Relaxed surfaces of Rh2Pt (Pnma)

Miller indices refer to the conventional cell with roughly a = 5.5 Å, b = 3.9 Å, c = 8.2 Å. A slab's termination, or an adsorbate's site, needn't be the most stable one. Unless it was free, the lattice is the bulk crystal's, which may come from another functional.

A (013) slab (16 Pt and 32 Rh atoms), relaxed in RPBE:
48
Lattice="5.5153 0 0 0 14.3278 0 0 0 21.1302" pbc="T T F"
Rh 2.068 1.989 7.237
Pt 4.825 2.012 7.206
Rh 3.453 4.371 7.226
Pt 2.058 6.765 7.179
Rh 4.831 6.768 7.248
Rh 0.69 9.153 7.237
Pt 3.448 9.176 7.206
Rh 4.82 11.535 7.226
Pt 0.7 13.929 7.179
Rh 3.442 13.932 7.248
Rh 0.674 4.397 7.258
Rh 2.084 11.561 7.258
Rh 0.688 1.207 9.474
Rh 3.442 1.183 9.453
Pt 2.059 3.574 9.452
Rh 4.832 3.586 9.461
Rh 0.681 5.971 9.459
Pt 3.456 5.982 9.47
Rh 4.831 8.347 9.453
Rh 2.07 8.37 9.474
Pt 0.699 10.738 9.452
Rh 3.441 10.75 9.461
Rh 2.077 13.135 9.459
Pt 4.817 13.146 9.47
Pt 2.059 0.385 11.66
Rh 4.834 0.396 11.671
Rh 0.683 2.78 11.669
Pt 3.456 2.793 11.678
Rh 2.074 5.183 11.677
Rh 4.827 5.16 11.657
Pt 0.699 7.549 11.66
Rh 3.439 7.56 11.671
Rh 2.074 9.944 11.669
Pt 4.817 9.957 11.678
Rh 0.684 12.347 11.677
Rh 3.446 12.324 11.657
Rh 2.062 1.996 13.904
Rh 4.841 1.969 13.872
Pt 0.69 4.355 13.924
Rh 3.448 4.377 13.894
Rh 2.073 6.763 13.883
Rh 3.432 9.133 13.872
Rh 0.695 9.16 13.904
Pt 2.067 11.519 13.924
Rh 4.825 11.541 13.894
Rh 0.684 13.927 13.883
Pt 4.815 6.766 13.951
Pt 3.458 13.93 13.951

A (013) slab with CO added as an adsorbate (1 C, 1 O, 16 Pt and 32 Rh atoms), relaxed in RPBE with the first 24 atoms held:
50
Lattice="5.5153 0 0 0 14.3278 0 0 0 21.1302" pbc="T T F"
Pt 2.058 6.765 5.929
Pt 0.7 13.929 5.929
Rh 2.068 1.989 5.987
Pt 4.825 2.012 5.956
Rh 0.674 4.397 6.008
Rh 3.453 4.371 5.976
Rh 4.831 6.768 5.998
Rh 0.69 9.153 5.987
Pt 3.448 9.176 5.956
Rh 4.82 11.535 5.976
Rh 2.084 11.561 6.008
Rh 3.442 13.932 5.998
Rh 0.688 1.207 8.224
Rh 3.442 1.183 8.203
Pt 2.059 3.574 8.202
Rh 4.832 3.586 8.211
Rh 0.681 5.971 8.209
Pt 3.456 5.982 8.22
Rh 4.831 8.347 8.203
Rh 2.07 8.37 8.224
Pt 0.699 10.738 8.202
Rh 3.441 10.75 8.211
Rh 2.077 13.135 8.209
Pt 4.817 13.146 8.22
Pt 2.053 0.404 10.436
Rh 4.832 0.4 10.416
Rh 0.676 2.77 10.429
Rh 4.824 5.147 10.407
Rh 2.073 5.175 10.422
Pt 0.699 7.545 10.406
Rh 3.438 7.556 10.416
Rh 2.075 9.943 10.413
Pt 4.818 9.956 10.424
Rh 3.446 12.33 10.4
Rh 0.688 12.357 10.42
Pt 3.438 2.779 10.46
Rh 4.847 1.961 12.619
Rh 3.456 4.394 12.645
Rh 2.077 6.756 12.627
Rh 0.7 9.146 12.645
Rh 3.435 9.125 12.614
Rh 4.83 11.521 12.639
Rh 0.676 13.892 12.627
Pt 0.688 4.364 12.664
Pt 4.816 6.764 12.695
Pt 2.069 11.504 12.666
Pt 3.469 13.893 12.695
Rh 2.081 1.977 12.885
C 2.058 1.983 14.713
O 2.043 1.984 15.874

A (013) slab with CO added as an adsorbate (1 C, 1 O, 16 Pt and 32 Rh atoms), relaxed in RPBE with the first 24 atoms held:
50
Lattice="5.5153 0 0 0 14.3278 0 0 0 21.1302" pbc="T T F"
Pt 2.058 6.765 5.929
Pt 0.7 13.929 5.929
Rh 2.068 1.989 5.987
Pt 4.825 2.012 5.956
Rh 0.674 4.397 6.008
Rh 3.453 4.371 5.976
Rh 4.831 6.768 5.998
Rh 0.69 9.153 5.987
Pt 3.448 9.176 5.956
Rh 4.82 11.535 5.976
Rh 2.084 11.561 6.008
Rh 3.442 13.932 5.998
Rh 0.688 1.207 8.224
Rh 3.442 1.183 8.203
Pt 2.059 3.574 8.202
Rh 4.832 3.586 8.211
Rh 0.681 5.971 8.209
Pt 3.456 5.982 8.22
Rh 4.831 8.347 8.203
Rh 2.07 8.37 8.224
Pt 0.699 10.738 8.202
Rh 3.441 10.75 8.211
Rh 2.077 13.135 8.209
Pt 4.817 13.146 8.22
Pt 2.058 0.381 10.41
Rh 4.834 0.391 10.415
Rh 0.682 2.777 10.412
Pt 3.455 2.791 10.424
Rh 2.072 5.191 10.422
Rh 4.827 5.162 10.399
Pt 0.699 7.561 10.413
Rh 3.441 7.567 10.418
Rh 2.076 9.951 10.416
Pt 4.816 9.957 10.444
Rh 0.684 12.339 10.425
Rh 3.445 12.316 10.404
Rh 2.06 1.99 12.648
Rh 4.84 1.959 12.614
Rh 3.444 4.357 12.638
Rh 2.074 6.755 12.635
Pt 2.065 11.546 12.644
Rh 0.677 13.925 12.632
Pt 0.692 4.338 12.667
Pt 4.813 6.711 12.684
Rh 0.704 9.129 12.734
Rh 3.419 9.116 12.708
Rh 4.825 11.547 12.738
Pt 3.463 13.928 12.698
C 4.843 9.929 14.065
O 4.801 9.927 15.257

A (013) slab with CO added as an adsorbate (1 C, 1 O, 16 Pt and 32 Rh atoms), relaxed in RPBE with the first 24 atoms held:
50
Lattice="5.5153 0 0 0 14.3278 0 0 0 21.1302" pbc="T T F"
Pt 2.058 6.765 5.929
Pt 0.7 13.929 5.929
Rh 2.068 1.989 5.987
Pt 4.825 2.012 5.956
Rh 0.674 4.397 6.008
Rh 3.453 4.371 5.976
Rh 4.831 6.768 5.998
Rh 0.69 9.153 5.987
Pt 3.448 9.176 5.956
Rh 4.82 11.535 5.976
Rh 2.084 11.561 6.008
Rh 3.442 13.932 5.998
Rh 0.688 1.207 8.224
Rh 3.442 1.183 8.203
Pt 2.059 3.574 8.202
Rh 4.832 3.586 8.211
Rh 0.681 5.971 8.209
Pt 3.456 5.982 8.22
Rh 4.831 8.347 8.203
Rh 2.07 8.37 8.224
Pt 0.699 10.738 8.202
Rh 3.441 10.75 8.211
Rh 2.077 13.135 8.209
Pt 4.817 13.146 8.22
Pt 2.054 0.388 10.423
Rh 4.834 0.397 10.429
Rh 0.682 2.778 10.424
Pt 3.459 2.787 10.433
Rh 2.076 5.174 10.423
Rh 4.826 5.152 10.404
Pt 0.698 7.547 10.407
Rh 3.439 7.557 10.416
Rh 2.074 9.942 10.414
Pt 4.816 9.958 10.426
Rh 0.682 12.346 10.414
Rh 3.445 12.327 10.398
Rh 3.449 4.359 12.64
Rh 2.076 6.758 12.627
Rh 0.694 9.15 12.645
Rh 3.43 9.118 12.616
Rh 4.825 11.528 12.637
Rh 2.07 1.988 12.736
Rh 4.828 1.963 12.705
Pt 0.693 4.388 12.669
Pt 4.81 6.761 12.699
Pt 2.059 11.506 12.663
Rh 0.678 13.912 12.72
Pt 3.454 13.879 12.69
C 0.695 1.229 14.097
O 0.685 1.194 15.288
